Relaxed structures: P-6m2 MoP(10-11) on Fm-3m TiN(100)

5 cells of MoP(10-11) on 8 of TiN(100), with [10-1-2] along [010]; the film is strained by +4.9% and −0.1% in the plane and −0.9% along its normal. The learned potential PET-MAD placed the film on the substrate, for up to three pairs of terminations. DFT then relaxed up to 6 Å on each side of the interface, with the rest of the substrate held and the rest of the film rigid, and the same atoms of each slab alone.

The strained slab of P-6m2 MoP(10-11) alone (30 Mo and 30 P atoms), relaxed in r2SCAN+rVV10:
60
Lattice="-5.9858 5.9858 0 -2.9929 -8.9787 0 0 0 24" pbc="T T F"
Mo -3.8 -3.858 6.684
Mo -7.99 -2.062 6.684
Mo -1.406 -1.464 6.684
Mo -5.596 0.332 6.684
Mo -3.202 2.726 6.684
P -2.044 -5.624 6.772
P -6.234 -3.829 6.772
P -3.84 -1.434 6.772
P -1.446 0.96 6.772
P -5.636 2.756 6.772
Mo -3.742 -6.324 8.618
Mo -1.347 -3.93 8.618
Mo -5.537 -2.134 8.618
Mo -3.143 0.26 8.618
Mo -4.939 4.45 8.618
P -3.805 -3.863 8.992
P -7.995 -2.067 8.992
P -1.411 -1.468 8.992
P -5.601 0.327 8.992
P -3.207 2.722 8.992
Mo -5.447 -4.62 10.685
Mo -3.053 -2.226 10.685
Mo -7.243 -0.43 10.685
Mo -0.658 0.169 10.685
Mo -4.848 1.964 10.685
P -3.723 -6.343 11.036
P -1.329 -3.948 11.036
P -5.519 -2.153 11.036
P -3.125 0.242 11.036
P -4.92 4.432 11.036
Mo -2.954 -4.721 12.748
Mo -7.144 -2.925 12.748
Mo -4.75 -0.531 12.748
Mo -2.355 1.863 12.748
Mo -6.545 3.659 12.748
P -5.423 -4.646 13.114
P -3.028 -2.252 13.114
P -7.218 -0.456 13.114
P -0.634 0.142 13.114
P -4.824 1.938 13.114
Mo -2.854 -7.215 14.811
Mo -4.649 -3.025 14.811
Mo -2.255 -0.63 14.811
Mo -6.445 1.165 14.811
Mo -4.051 3.56 14.811
P -2.943 -4.728 15.191
P -7.133 -2.933 15.191
P -4.738 -0.538 15.191
P -2.344 1.856 15.191
P -6.534 3.652 15.191
Mo -4.57 -5.492 16.783
Mo -2.175 -3.097 16.783
Mo -6.365 -1.302 16.783
Mo -3.971 1.093 16.783
Mo -5.767 5.283 16.783
P -2.828 -7.233 17.281
P -4.623 -3.043 17.281
P -2.229 -0.648 17.281
P -6.419 1.147 17.281
P -4.025 3.542 17.281
